Relaxed structures from a DFT study of an O vacancy in amorphous In-Ga-Zn oxide (In:Ga:Zn = 2:1:2)

They can include metastable forms and reference structures, such as a clean host or a free molecule. Learned potentials proposed many of the starting structures, and made any amorphous part.

A periodic cell (Ga14In28O90Zn28, charge +2), relaxed in r2SCAN:
160
Lattice="12.6937 0 0 0 12.6937 0 0 0 12.6937" pbc="T T T"
O 9.855 0.131 0.166
Ga 5.809 6.396 0.331
O 6.571 8.198 0.266
In 10.596 8.935 0.299
O 8.869 10.248 0.437
O 0.342 12.538 0.469
Zn 5.002 9.317 0.799
In 2.759 4.609 0.954
O 2.749 1.652 1.247
In 11.416 0.976 1.344
In 0.983 10.675 1.287
Ga 4.581 1.91 1.351
O 4.612 3.751 1.417
O 5.317 11.16 1.438
O 2.11 6.742 1.461
Ga 8.97 11.757 1.549
In 8.155 2.418 1.609
O 2.579 9.44 1.613
In 12.638 6.739 1.718
O 11.86 4.78 1.759
O 9.643 7.815 1.846
O 11.96 9.672 1.824
In 7.807 8.729 1.854
O 7.711 0.393 2.01
O 6.011 6.321 2.113
O 9.991 2.102 2.481
O 10.444 12.025 2.714
O 0.028 1.752 2.81
O 1.822 3.927 2.788
Ga 2.843 7.9 2.794
O 4.624 8.71 2.769
O 7.779 10.729 2.816
Ga 6.295 12.098 2.778
O 5.113 0.998 2.855
Ga 12.63 3.592 2.908
In 3.768 10.719 2.887
O 7.322 3.574 3.045
In 1.97 1.152 3.082
In 5.555 4.614 3.112
O 1.902 11.722 3.097
Zn 11.224 10.401 3.451
Zn 10.053 7.401 3.646
O 12.123 7.072 3.678
O 3.571 6.485 3.948
O 7.573 8.146 3.877
In 9.499 0.741 4.02
In 5.62 7.513 4.178
O 5.207 11.396 4.208
O 1.94 8.78 4.286
O 4.45 3.54 4.528
In 2.529 4.567 4.619
O 12.436 3.864 4.704
O 10.234 9.139 4.68
In 8.35 9.96 4.675
O 7.406 1.177 4.798
Zn 7.593 3.107 4.817
Zn 12.671 8.606 4.827
O 2.865 1.171 4.949
In 5.001 1.42 4.929
Zn 1.635 10.948 4.949
O 6.221 5.649 5.014
O 12.43 10.62 5.054
O 9.876 6.252 5.256
In 11.994 5.721 5.432
O 10.275 1.942 5.462
O 9.369 11.83 5.459
O 1.405 5.935 5.749
Zn 7.995 5.972 5.676
In 2.821 7.574 5.826
Zn 12.074 2.483 6.016
O 4.851 8.385 6.058
O 7.089 10.469 6.163
Zn 5.069 4.515 6.257
In 4.953 10.655 6.341
O 2.889 10.913 6.342
O 8.092 4.043 6.381
O 12.021 7.628 6.44
O 5.444 0.094 6.539
O 2.177 3.5 6.48
In 7.587 12.635 6.503
Ga 2.093 1.651 6.565
In 11.072 11.153 6.617
O 0.382 1.033 6.721
Ga 9.496 2.896 6.764
O 3.763 5.843 6.858
In 10.024 7.716 6.903
O 5.486 2.778 7.013
O 7.922 7.569 7.005
O 11.004 3.809 7.274
Ga 2.185 5.039 7.547
Zn 5.281 7.079 7.518
O 1.948 8.302 7.578
O 8.406 1.744 7.801
O 9.96 9.653 7.778
Zn 1.959 10.31 7.929
Zn 4.698 1.161 7.97
In 7.746 9.623 8.003
Zn 0.271 7.491 8.109
O 0.065 10.794 8.124
O 2.821 1.231 8.182
O 10.831 12.577 8.167
In 6.953 3.436 8.338
O 6.216 5.503 8.325
Zn 0.103 0.089 8.426
O 0.653 5.632 8.4
O 5.772 10.548 8.447
O 8.078 11.811 8.376
Zn 7.902 6.46 8.784
O 9.946 6.48 8.763
Ga 9.371 0.583 8.97
In 10.557 4.27 9.217
O 2.993 4.578 9.318
O 4.573 7.398 9.349
Zn 2.735 7.977 9.313
Zn 11.317 9.957 9.269
Zn 2.382 2.639 9.422
O 8.47 4.328 9.495
O 3.095 9.933 9.489
O 5.69 0.861 9.596
O 7.223 8.352 9.605
O 0.497 3.143 9.746
O 12.026 8.146 9.704
Ga 6.7 12.016 9.666
O 10.398 2.077 9.914
In 4.836 5.433 10.128
In 5.214 9.329 10.076
O 5.844 3.523 10.328
O 0.418 0.396 10.417
In 1.097 5.137 10.391
Ga 10.752 6.969 10.414
O 8.414 0.2 10.561
Ga 12.132 1.974 10.625
O 11.463 5.249 10.841
O 1.848 7.119 10.803
Ga 5.068 1.967 10.956
O 3.238 2.129 11.084
O 10.845 10.498 11.079
O 6.212 10.985 11.111
Zn 7.58 4.233 11.245
Zn 0.475 8.391 11.305
Zn 2.744 10.409 11.284
Zn 7.716 7.778 11.368
O 6.75 5.959 11.484
O 9.581 7.796 11.498
Zn 9.197 11.401 11.516
Zn 12.344 11.609 11.459
Zn 9.379 1.645 11.637
O 4.059 8.939 11.887
O 0.908 10.141 11.877
In 2.01 0.813 12.136
O 4.157 5.864 12.286
O 3.246 11.906 12.296
O 11.662 2.349 12.37
O 8.425 3.074 12.428
O 1.21 4.493 12.351
Zn 2.927 7.434 12.395
Zn 5.182 12.03 12.376
O 5.561 1.291 12.605
Zn 11.933 4.26 12.6
O 12.08 7.469 12.605

A periodic cell (Ga14In28O90Zn28, charge +2), relaxed in HSE06:
160
Lattice="12.6937 0 0 0 12.6937 0 0 0 12.6937" pbc="T T T"
O 9.878 0.138 0.161
Ga 5.819 6.403 0.334
O 6.58 8.201 0.289
In 10.59 8.913 0.327
O 8.891 10.259 0.454
O 0.355 12.53 0.484
Zn 5 9.315 0.792
In 2.763 4.636 0.969
In 11.425 0.987 1.34
O 2.742 1.617 1.278
In 0.976 10.658 1.283
Ga 4.564 1.908 1.357
O 4.58 3.745 1.442
O 5.313 11.159 1.434
O 2.127 6.756 1.468
Ga 8.976 11.782 1.546
In 8.169 2.407 1.629
O 2.576 9.454 1.624
In 12.675 6.694 1.708
O 11.87 4.77 1.766
O 9.606 7.81 1.839
O 11.933 9.724 1.811
O 7.684 0.39 1.938
In 7.807 8.766 1.858
O 5.98 6.303 2.114
O 9.991 2.081 2.489
O 10.436 12.054 2.719
O 0.036 1.761 2.807
O 1.811 3.987 2.798
Ga 2.845 7.913 2.801
O 4.616 8.712 2.768
O 7.786 10.754 2.821
Ga 6.3 12.105 2.762
O 5.137 1.011 2.855
Ga 12.641 3.595 2.928
In 3.776 10.719 2.873
O 7.337 3.569 3.047
In 1.944 1.108 3.089
In 5.577 4.595 3.107
O 1.912 11.701 3.105
Zn 11.214 10.432 3.451
O 12.123 7.095 3.64
Zn 10.049 7.416 3.635
O 7.539 8.181 3.86
In 9.538 0.744 4.05
O 3.571 6.502 3.956
In 5.612 7.507 4.167
O 5.199 11.405 4.19
O 1.933 8.775 4.292
O 4.467 3.537 4.526
In 2.558 4.592 4.616
O 10.22 9.157 4.643
O 12.389 3.883 4.71
In 8.344 9.966 4.669
O 7.447 1.154 4.782
Zn 7.606 3.08 4.819
Zn 12.659 8.616 4.821
O 2.851 1.188 4.938
In 4.977 1.405 4.908
Zn 1.635 10.917 4.949
O 6.229 5.654 4.998
O 12.419 10.621 5.061
O 9.884 6.266 5.253
In 12.013 5.763 5.365
O 10.274 1.957 5.479
O 9.381 11.825 5.468
O 1.408 5.948 5.723
Zn 8.003 5.962 5.674
In 2.82 7.577 5.823
O 4.845 8.379 6.043
Zn 12.062 2.522 6.061
Zn 5.087 4.512 6.244
O 7.09 10.475 6.151
In 4.958 10.657 6.325
O 2.903 10.898 6.336
O 8.095 4.035 6.377
O 12.004 7.624 6.43
O 5.451 0.107 6.509
O 2.179 3.52 6.454
In 7.589 12.631 6.489
Ga 2.096 1.675 6.561
In 11.063 11.132 6.62
O 0.39 1.073 6.745
Ga 9.483 2.886 6.789
O 3.765 5.835 6.843
In 10.02 7.686 6.924
O 5.515 2.791 7.023
O 7.926 7.58 6.998
O 10.978 3.765 7.349
Ga 2.204 5.031 7.548
Zn 5.261 7.074 7.514
O 1.954 8.289 7.576
O 8.399 1.73 7.81
O 9.952 9.634 7.761
Zn 1.969 10.298 7.924
Zn 4.726 1.171 7.959
In 7.74 9.628 7.989
Zn 0.276 7.469 8.089
O 0.066 10.792 8.111
O 2.851 1.273 8.162
O 10.818 12.554 8.163
In 6.954 3.45 8.347
O 6.222 5.509 8.339
Zn 0.085 0.083 8.42
O 0.686 5.626 8.4
O 5.77 10.534 8.42
O 8.059 11.809 8.362
Zn 7.874 6.503 8.786
O 9.906 6.466 8.774
Ga 9.368 0.569 8.965
In 10.523 4.241 9.264
O 3.003 4.58 9.323
Zn 2.744 7.975 9.313
Zn 11.32 9.945 9.256
Zn 2.375 2.632 9.438
O 4.582 7.393 9.354
O 8.46 4.275 9.523
O 3.102 9.927 9.489
O 5.683 0.858 9.605
O 7.23 8.377 9.611
O 12.012 8.124 9.686
Ga 6.699 12.018 9.663
O 0.502 3.148 9.785
O 10.401 2.047 9.948
In 4.839 5.433 10.131
In 5.207 9.338 10.056
O 5.824 3.526 10.335
O 0.419 0.396 10.42
In 1.106 5.139 10.385
Ga 10.734 6.963 10.401
O 8.417 0.163 10.55
Ga 12.137 1.964 10.645
O 11.452 5.252 10.835
O 1.836 7.126 10.795
Ga 5.047 1.969 10.955
O 3.219 2.117 11.099
O 10.868 10.497 11.06
O 6.187 10.982 11.087
Zn 7.562 4.221 11.267
Zn 0.444 8.379 11.299
Zn 2.745 10.389 11.291
Zn 7.723 7.793 11.38
O 6.764 5.964 11.498
O 9.592 7.802 11.502
Zn 9.235 11.389 11.523
Zn 12.366 11.599 11.463
Zn 9.332 1.619 11.631
O 4.07 8.928 11.878
O 0.914 10.122 11.883
In 2.016 0.799 12.157
O 4.175 5.862 12.284
O 3.249 11.906 12.268
O 11.725 2.35 12.393
O 8.399 3.045 12.446
O 1.224 4.568 12.361
Zn 2.936 7.418 12.37
Zn 5.182 12.034 12.37
O 5.525 1.297 12.602
Zn 11.957 4.26 12.6
O 12.086 7.482 12.643

A periodic cell (Ga14In28O90Zn28, charge +2), relaxed in r2SCAN:
160
Lattice="12.6937 0 0 0 12.6937 0 0 0 12.6937" pbc="T T T"
O 6.448 8.232 0.003
O 3.456 11.791 0.018
In 10.587 9.244 0.071
O 10.247 0.192 0.214
Ga 5.639 6.553 0.321
O 8.813 10.385 0.637
O 0.438 12.557 0.681
In 2.856 4.569 0.942
O 2.84 1.818 1.22
O 1.93 8.62 1.23
In 1.058 10.58 1.232
Ga 4.713 1.962 1.292
O 4.782 3.799 1.392
Zn 7.097 9.446 1.421
In 11.685 1.217 1.496
In 0.083 7.272 1.548
O 6.014 11.154 1.473
Ga 9.263 11.961 1.56
In 8.272 2.748 1.673
O 12.229 5.072 1.747
O 11.873 9.65 1.735
O 8.063 0.723 2.049
O 5.896 6.212 2.09
O 1.981 6.274 2.055
O 10.28 2.757 2.288
In 4.148 10.892 2.427
O 4.385 8.843 2.674
O 5.222 0.988 2.753
O 9.744 5.834 2.776
Ga 2.814 7.84 2.798
O 2.199 11.356 2.832
O 10.693 12.287 2.794
Ga 10.917 4.382 2.852
Ga 6.611 12.338 2.886
In 7.755 5.977 2.96
O 0.14 1.816 3.125
O 2.605 3.882 3.118
O 7.325 3.859 3.076
In 2.149 1.794 3.173
O 7.428 8.425 3.178
O 8.197 11.345 3.243
In 4.823 4.672 3.37
Zn 11.346 10.506 3.453
O 12.399 7.104 3.611
In 1.057 5.211 3.682
O 3.829 6.518 3.976
In 9.299 0.53 4.105
Zn 10.473 7.138 4.053
In 5.588 7.788 4.079
O 5.299 11.509 4.146
O 10.281 9.036 4.296
O 11.965 4.24 4.446
O 1.968 8.57 4.358
In 8.427 9.783 4.567
Zn 1.851 10.693 4.627
O 6.617 6.017 4.714
O 7.271 1.016 4.838
Zn 11.984 2.22 4.813
Zn 7.087 3.054 4.841
O 5.097 3.159 4.804
In 4.949 0.897 4.927
O 2.844 1.113 5.005
Zn 12.684 8.559 4.987
O 12.583 10.591 4.984
O 10.061 2.169 5.097
O 1.341 5.668 5.725
O 9.957 6.195 5.731
O 9.63 11.917 5.715
In 2.885 7.309 5.821
O 0.051 1.004 6.138
Zn 8.004 5.846 6.068
O 4.905 8.292 6.069
O 7.203 10.314 6.13
O 3.014 10.835 6.125
In 11.94 5.389 6.33
In 5.036 10.466 6.339
O 7.933 3.886 6.398
Ga 1.779 1.454 6.531
Zn 4.262 3.753 6.473
O 12.081 7.594 6.582
In 11.609 11.872 6.604
In 7.694 12.502 6.603
Ga 9.5 2.875 6.671
O 5.48 12.541 6.73
O 3.794 5.647 6.863
O 2.313 3.199 6.97
O 7.923 7.443 7.218
In 10.118 7.653 7.333
O 10.857 3.873 7.394
Ga 2.129 4.98 7.502
Zn 5.311 6.923 7.518
Zn 1.929 10.131 7.508
O 5.215 2.503 7.557
O 2.166 8.177 7.637
O 8.552 1.632 7.752
O 9.835 9.586 7.873
Zn 4.376 0.802 8.048
O 0.176 10.85 7.981
In 7.765 9.477 8.075
O 2.411 0.785 8.157
In 6.891 3.375 8.326
O 0.535 5.624 8.258
Zn 0.409 7.635 8.262
O 6.227 5.43 8.42
O 7.98 11.736 8.524
O 5.75 10.193 8.619
O 10.833 12.312 8.556
Zn 7.913 6.336 8.995
Ga 9.405 0.566 9.099
O 9.981 6.405 9.102
Zn 11.12 10.348 9.147
Zn 1.289 12.075 9.107
Zn 2.337 2.596 9.263
O 2.949 4.615 9.335
In 10.489 4.23 9.422
O 4.69 7.411 9.37
O 2.56 10.512 9.373
Zn 3.006 8.403 9.47
Ga 6.436 11.753 9.526
O 8.386 4.23 9.55
O 5.294 0.438 9.723
O 0.529 3.191 9.68
O 11.903 8.321 9.656
O 7.52 8.202 9.832
O 10.509 2.12 10.007
In 4.792 5.398 10.102
In 1.12 5.212 10.341
O 5.75 3.405 10.377
Ga 12.28 1.973 10.605
O 1.782 7.278 10.646
In 5.701 8.982 10.558
O 0.525 0.357 10.656
O 8.473 0.385 10.685
Ga 10.944 7.013 10.694
Ga 4.97 1.829 10.897
O 3.138 1.898 10.927
O 11.619 5.248 10.941
Zn 0.538 8.733 11.047
O 10.61 10.623 11.123
Zn 2.829 10.687 11.249
O 6.625 10.931 11.195
Zn 7.424 4.043 11.281
O 3.855 9.071 11.436
Zn 8.724 11.341 11.475
O 6.608 5.8 11.58
Zn 7.866 7.372 11.58
Zn 12.036 11.841 11.745
Zn 9.526 1.654 11.75
O 0.872 10.422 11.813
O 9.651 7.581 11.902
In 2.076 0.714 12.295
O 1.418 4.517 12.262
Zn 2.823 7.701 12.334
O 11.976 2.389 12.405
O 8.593 3.177 12.444
O 3.965 6.089 12.393
O 12.11 7.734 12.36
Zn 5.455 11.938 12.437
O 5.578 1.236 12.541
Zn 12.226 4.273 12.69

A periodic cell (Ga14In28O90Zn28, charge +2), relaxed in HSE06:
160
Lattice="12.6937 0 0 0 12.6937 0 0 0 12.6937" pbc="T T T"
O 6.443 8.231 0.006
In 10.588 9.246 0.073
O 10.244 0.218 0.229
Ga 5.645 6.554 0.322
O 8.825 10.4 0.645
O 0.443 12.544 0.682
In 2.845 4.612 0.946
O 1.921 8.605 1.231
In 1.054 10.564 1.228
O 2.846 1.755 1.263
Ga 4.703 1.955 1.307
O 4.73 3.792 1.411
Zn 7.092 9.454 1.415
In 11.697 1.215 1.491
O 5.997 11.159 1.483
In 0.082 7.271 1.554
Ga 9.274 11.975 1.566
In 8.311 2.726 1.675
O 12.22 5.096 1.738
O 11.864 9.67 1.727
O 8.075 0.72 2.059
O 5.91 6.18 2.082
O 1.967 6.279 2.082
O 10.308 2.78 2.264
In 4.165 10.858 2.461
O 4.379 8.819 2.686
O 5.261 1.01 2.767
Ga 10.921 4.402 2.845
O 9.727 5.836 2.789
Ga 2.803 7.84 2.805
O 2.217 11.286 2.816
O 10.684 12.295 2.806
Ga 6.616 12.345 2.882
In 7.745 5.914 2.951
O 0.138 1.793 3.124
O 7.35 3.823 3.062
O 2.568 3.898 3.112
In 2.134 1.829 3.188
O 7.387 8.445 3.174
O 8.194 11.357 3.26
In 4.785 4.663 3.365
Zn 11.327 10.501 3.46
O 12.379 7.119 3.604
In 1.043 5.232 3.696
O 3.836 6.501 3.978
In 9.297 0.514 4.123
Zn 10.456 7.15 4.058
In 5.588 7.758 4.072
O 5.302 11.516 4.142
O 10.235 9.046 4.292
O 11.964 4.254 4.44
O 1.966 8.541 4.37
In 8.38 9.767 4.538
Zn 1.84 10.673 4.623
O 6.645 6.019 4.703
Zn 11.974 2.219 4.8
Zn 7.082 3.049 4.835
O 5.092 3.172 4.791
In 4.952 0.893 4.914
O 7.278 1.011 4.853
O 2.854 1.132 4.996
Zn 12.68 8.549 5.001
O 12.576 10.578 4.983
O 10.054 2.172 5.083
O 1.327 5.683 5.726
O 9.965 6.204 5.743
O 9.649 11.954 5.747
In 2.89 7.308 5.825
O 4.91 8.29 6.05
O 0.067 1.015 6.133
Zn 8.018 5.848 6.065
O 7.205 10.315 6.126
O 3.026 10.805 6.109
In 11.934 5.392 6.33
In 5.042 10.468 6.324
O 7.938 3.882 6.395
Ga 1.791 1.471 6.527
Zn 4.26 3.749 6.468
O 12.065 7.586 6.595
In 11.625 11.897 6.606
In 7.696 12.499 6.601
Ga 9.503 2.875 6.661
O 5.479 12.542 6.71
O 2.314 3.217 6.933
O 3.783 5.653 6.863
O 7.925 7.447 7.22
In 10.112 7.647 7.348
O 10.848 3.884 7.394
Ga 2.128 4.977 7.501
Zn 5.302 6.923 7.514
Zn 1.938 10.131 7.511
O 5.237 2.518 7.554
O 2.163 8.173 7.633
O 8.568 1.636 7.749
O 9.819 9.561 7.907
Zn 4.404 0.813 8.045
O 0.185 10.877 7.966
In 7.761 9.479 8.067
O 2.43 0.816 8.15
In 6.903 3.384 8.317
O 0.543 5.613 8.258
Zn 0.409 7.619 8.262
O 6.231 5.426 8.412
O 7.969 11.742 8.512
O 5.762 10.193 8.613
O 10.835 12.313 8.551
Zn 7.902 6.349 8.991
Ga 9.412 0.569 9.087
O 9.966 6.398 9.104
Zn 11.115 10.357 9.14
Zn 1.306 12.094 9.097
Zn 2.345 2.594 9.297
O 2.955 4.617 9.337
In 10.476 4.228 9.418
O 4.694 7.396 9.37
O 2.561 10.526 9.359
O 8.383 4.215 9.549
Zn 3.005 8.386 9.466
Ga 6.44 11.752 9.527
O 5.315 0.451 9.722
O 0.545 3.194 9.697
O 11.899 8.302 9.661
O 7.505 8.21 9.83
O 10.528 2.131 10.016
In 4.805 5.387 10.075
In 1.123 5.211 10.337
O 5.741 3.409 10.378
In 5.698 8.986 10.54
Ga 12.292 1.979 10.62
O 1.775 7.274 10.644
O 0.541 0.366 10.66
O 8.495 0.372 10.671
Ga 10.931 7.008 10.689
Ga 4.974 1.829 10.907
O 11.613 5.247 10.922
O 3.145 1.891 10.954
Zn 0.516 8.71 11.063
O 10.629 10.622 11.138
Zn 2.82 10.668 11.236
O 6.617 10.931 11.19
Zn 7.418 4.048 11.28
O 3.86 9.06 11.404
Zn 8.741 11.343 11.48
O 6.602 5.806 11.574
Zn 7.86 7.396 11.582
Zn 9.518 1.655 11.737
Zn 12.067 11.833 11.74
O 0.879 10.401 11.821
O 9.649 7.599 11.893
In 2.086 0.704 12.313
O 1.423 4.55 12.263
Zn 2.83 7.707 12.326
O 12.017 2.389 12.418
O 8.564 3.157 12.448
O 3.964 6.105 12.431
O 12.093 7.729 12.385
Zn 5.443 11.94 12.44
O 5.569 1.243 12.553
Zn 12.233 4.281 12.686
O 3.453 11.795 12.667

A periodic cell (Ga14In28O90Zn28, charge +2), relaxed in r2SCAN:
160
Lattice="12.6937 0 0 0 12.6937 0 0 0 12.6937" pbc="T T T"
O 12.116 7.439 0.021
O 9.9 0.132 0.18
O 6.563 8.15 0.34
In 10.629 8.911 0.345
Ga 5.796 6.342 0.393
O 0.418 12.511 0.39
O 8.896 10.271 0.459
Zn 4.957 9.226 0.865
In 2.853 4.473 0.971
O 2.809 1.694 1.108
Ga 4.656 1.86 1.241
In 11.519 0.869 1.3
O 4.812 3.689 1.333
In 1.02 10.689 1.296
O 5.425 11.078 1.441
O 2.137 6.68 1.533
O 2.592 9.437 1.632
Ga 9.045 11.785 1.557
In 8.252 2.574 1.702
O 11.76 4.668 1.791
In 12.683 6.543 1.753
O 11.916 9.83 1.8
O 9.609 7.827 1.857
In 7.811 8.809 1.86
O 7.887 0.506 2.13
O 5.817 6.282 2.19
O 10.175 2.267 2.522
O 5.161 0.91 2.708
Ga 6.391 12.109 2.726
O 10.482 12.12 2.749
O 0.01 1.744 2.775
Ga 2.799 7.921 2.844
In 3.796 10.8 2.849
O 7.847 10.8 2.844
O 2.323 3.649 2.864
O 4.577 8.746 2.864
In 2.005 1.415 3.006
Ga 11.705 3.297 3.015
O 1.959 11.832 3.049
In 5.593 4.494 3.137
O 7.515 3.699 3.178
Zn 11.245 10.463 3.481
Zn 10.044 7.399 3.639
O 12.1 7.018 3.685
O 7.515 8.198 3.859
In 9.42 0.738 4.039
O 3.446 6.495 4.034
In 5.583 7.478 4.188
O 5.228 11.507 4.213
O 1.875 8.791 4.315
O 12.419 3.873 4.625
In 2.198 4.67 4.557
O 5.086 3.158 4.673
O 10.249 9.144 4.651
In 8.358 9.95 4.706
In 4.949 1.015 4.816
O 7.401 1.08 4.827
Zn 12.63 8.588 4.84
O 2.839 1.141 4.903
Zn 1.654 10.994 4.886
Zn 7.136 3.011 4.963
O 6.116 5.649 5.063
O 12.446 10.63 5.068
O 10.298 2.037 5.34
O 9.802 6.245 5.251
In 11.884 5.699 5.473
O 9.388 11.817 5.485
Zn 7.921 5.905 5.683
O 1.283 5.963 5.84
In 2.798 7.59 5.859
Zn 12.064 2.514 6.061
O 4.836 8.369 6.098
O 7.087 10.45 6.185
Zn 4.898 4.37 6.278
O 2.892 10.881 6.322
O 2.263 3.538 6.401
O 7.993 4.011 6.399
In 4.953 10.592 6.419
Ga 2.125 1.676 6.517
O 11.965 7.621 6.465
O 5.445 0.04 6.62
In 11.086 11.131 6.632
In 7.594 12.598 6.555
O 0.401 1.094 6.715
Ga 9.438 2.915 6.66
O 3.736 5.834 6.877
In 9.976 7.691 6.924
O 7.891 7.568 7.02
O 10.954 3.856 7.207
O 5.376 2.866 7.376
Zn 5.282 7.011 7.523
Ga 2.183 5.03 7.579
O 1.922 8.274 7.619
O 8.457 1.717 7.76
O 9.966 9.632 7.791
Zn 1.97 10.285 7.929
Zn 4.686 1.158 8.004
In 7.755 9.596 8.034
O 2.79 1.211 8.146
Zn 0.249 7.436 8.119
O 0.081 10.777 8.136
O 10.869 12.592 8.139
Zn 0.15 0.081 8.386
In 6.996 3.474 8.411
O 6.262 5.538 8.433
O 0.639 5.58 8.441
O 8.116 11.773 8.413
O 5.795 10.493 8.481
Zn 7.902 6.506 8.844
O 9.928 6.455 8.783
Ga 9.414 0.59 8.96
In 10.581 4.233 9.206
O 2.997 4.568 9.341
Zn 2.741 7.958 9.343
Zn 11.338 9.909 9.273
Zn 2.428 2.628 9.397
O 4.573 7.369 9.372
O 3.123 9.913 9.496
O 5.724 0.798 9.594
O 8.524 4.261 9.578
O 12.031 8.1 9.737
O 7.27 8.338 9.675
Ga 6.737 11.975 9.688
O 0.548 3.12 9.786
O 10.453 2.064 9.892
In 5.244 9.27 10.113
In 4.855 5.404 10.163
O 0.471 0.358 10.379
O 5.895 3.524 10.434
In 1.109 5.108 10.442
Ga 10.745 6.928 10.431
O 8.474 0.213 10.568
Ga 12.175 1.924 10.615
O 1.856 7.086 10.829
Ga 5.14 1.926 10.93
O 11.477 5.214 10.852
O 3.306 2.073 11.024
O 10.87 10.48 11.074
O 6.285 10.916 11.122
Zn 7.616 4.218 11.319
Zn 2.767 10.327 11.31
Zn 0.466 8.326 11.357
Zn 12.408 11.549 11.4
Zn 7.739 7.742 11.451
O 9.613 7.778 11.537
Zn 9.237 11.395 11.513
Zn 9.428 1.653 11.646
O 6.787 5.938 11.579
O 4.065 8.862 11.92
O 0.93 10.083 11.888
In 2.091 0.744 12.058
O 4.158 5.8 12.305
O 3.293 11.822 12.336
O 11.67 2.288 12.352
O 1.212 4.544 12.447
Zn 2.914 7.351 12.442
Zn 5.229 11.939 12.37
O 5.64 1.183 12.54
O 8.535 3.091 12.491
Zn 11.947 4.183 12.624

A periodic cell (Ga14In28O90Zn28, charge +2), relaxed in HSE06:
160
Lattice="12.6937 0 0 0 12.6937 0 0 0 12.6937" pbc="T T T"
O 12.117 7.449 0.041
O 9.911 0.14 0.181
Ga 5.808 6.361 0.395
O 6.569 8.164 0.355
In 10.623 8.89 0.369
O 0.422 12.502 0.4
O 8.919 10.277 0.471
Zn 4.957 9.242 0.857
In 2.851 4.509 0.998
O 2.809 1.659 1.141
In 11.526 0.875 1.297
Ga 4.645 1.867 1.255
In 1.014 10.681 1.295
O 4.774 3.693 1.369
O 5.415 11.093 1.439
O 2.14 6.695 1.542
O 2.591 9.457 1.643
Ga 9.05 11.798 1.558
In 8.278 2.56 1.717
In 0.009 6.532 1.741
O 11.783 4.669 1.798
O 9.578 7.816 1.845
O 11.904 9.859 1.787
In 7.809 8.826 1.864
O 7.89 0.505 2.118
O 5.826 6.274 2.188
O 10.184 2.265 2.534
O 5.194 0.932 2.712
Ga 6.393 12.117 2.719
O 10.477 12.144 2.749
O 0.006 1.743 2.775
Ga 2.805 7.936 2.847
In 3.799 10.807 2.841
O 7.845 10.806 2.837
O 2.273 3.677 2.867
O 4.574 8.751 2.861
In 1.988 1.423 3.019
Ga 11.709 3.298 3.021
In 5.636 4.493 3.129
O 1.969 11.828 3.057
O 7.535 3.69 3.171
Zn 11.237 10.488 3.472
O 12.093 7.057 3.642
Zn 10.029 7.423 3.632
O 7.495 8.222 3.849
O 3.462 6.506 4.031
In 9.436 0.734 4.057
In 5.582 7.479 4.18
O 5.219 11.519 4.196
O 1.876 8.785 4.317
O 12.352 3.881 4.645
In 2.261 4.693 4.562
O 10.234 9.169 4.609
O 5.104 3.162 4.66
In 8.35 9.956 4.697
In 4.942 1.018 4.802
O 7.427 1.069 4.826
Zn 12.627 8.608 4.836
O 2.842 1.172 4.896
Zn 1.649 10.994 4.886
Zn 7.151 2.995 4.957
O 6.134 5.655 5.044
O 12.435 10.635 5.069
O 9.816 6.258 5.251
O 10.283 2.019 5.366
In 11.911 5.752 5.38
O 9.386 11.806 5.485
Zn 7.938 5.887 5.682
O 1.287 5.983 5.788
In 2.799 7.595 5.851
Zn 12.039 2.535 6.098
O 4.829 8.364 6.082
O 7.084 10.45 6.172
Zn 4.941 4.375 6.268
O 2.901 10.868 6.314
O 2.271 3.558 6.384
O 7.996 3.995 6.404
In 4.953 10.594 6.411
Ga 2.129 1.7 6.514
O 11.951 7.617 6.451
In 7.591 12.589 6.547
O 5.451 0.046 6.593
In 11.07 11.112 6.627
O 0.412 1.127 6.734
Ga 9.422 2.882 6.69
O 3.74 5.826 6.854
O 7.899 7.573 7.019
In 9.978 7.653 6.955
O 10.918 3.78 7.294
O 5.404 2.876 7.374
Zn 5.26 7.011 7.524
Ga 2.218 5.017 7.587
O 1.93 8.26 7.613
O 8.439 1.688 7.773
O 9.958 9.611 7.769
Zn 1.974 10.272 7.921
Zn 4.715 1.163 7.993
In 7.745 9.598 8.019
O 2.822 1.25 8.127
Zn 0.257 7.412 8.092
O 0.077 10.774 8.118
O 10.853 12.567 8.128
Zn 0.129 0.074 8.376
In 6.992 3.487 8.424
O 6.261 5.541 8.447
O 0.683 5.574 8.431
O 8.094 11.758 8.402
O 5.787 10.471 8.453
O 9.887 6.434 8.8
Zn 7.869 6.551 8.845
Ga 9.41 0.569 8.958
In 10.545 4.196 9.254
O 3.01 4.564 9.348
Zn 2.744 7.955 9.344
Zn 11.337 9.896 9.253
Zn 2.417 2.614 9.418
O 4.577 7.364 9.379
O 3.12 9.904 9.497
O 5.718 0.799 9.607
O 8.511 4.194 9.612
O 12.017 8.077 9.711
O 7.268 8.364 9.681
Ga 6.744 11.985 9.696
O 0.549 3.123 9.82
O 10.452 2.022 9.93
In 5.23 9.282 10.094
In 4.854 5.406 10.171
O 0.473 0.359 10.379
O 5.869 3.531 10.445
In 1.116 5.107 10.432
Ga 10.734 6.918 10.422
O 8.471 0.172 10.559
Ga 12.18 1.914 10.634
O 11.473 5.211 10.842
O 1.84 7.088 10.824
Ga 5.119 1.93 10.933
O 3.288 2.057 11.042
O 10.892 10.484 11.046
O 6.249 10.918 11.1
Zn 7.592 4.21 11.342
Zn 0.437 8.319 11.342
Zn 2.764 10.31 11.316
Zn 12.432 11.539 11.399
Zn 7.746 7.759 11.458
O 9.625 7.783 11.537
Zn 9.276 11.383 11.52
Zn 9.385 1.63 11.64
O 6.801 5.947 11.593
O 4.074 8.854 11.914
O 0.934 10.064 11.898
In 2.093 0.736 12.085
O 4.176 5.807 12.312
O 3.289 11.822 12.309
O 11.722 2.289 12.373
O 1.239 4.588 12.447
Zn 2.919 7.341 12.42
Zn 5.22 11.952 12.364
O 5.613 1.198 12.544
O 8.501 3.058 12.506
Zn 11.988 4.178 12.631
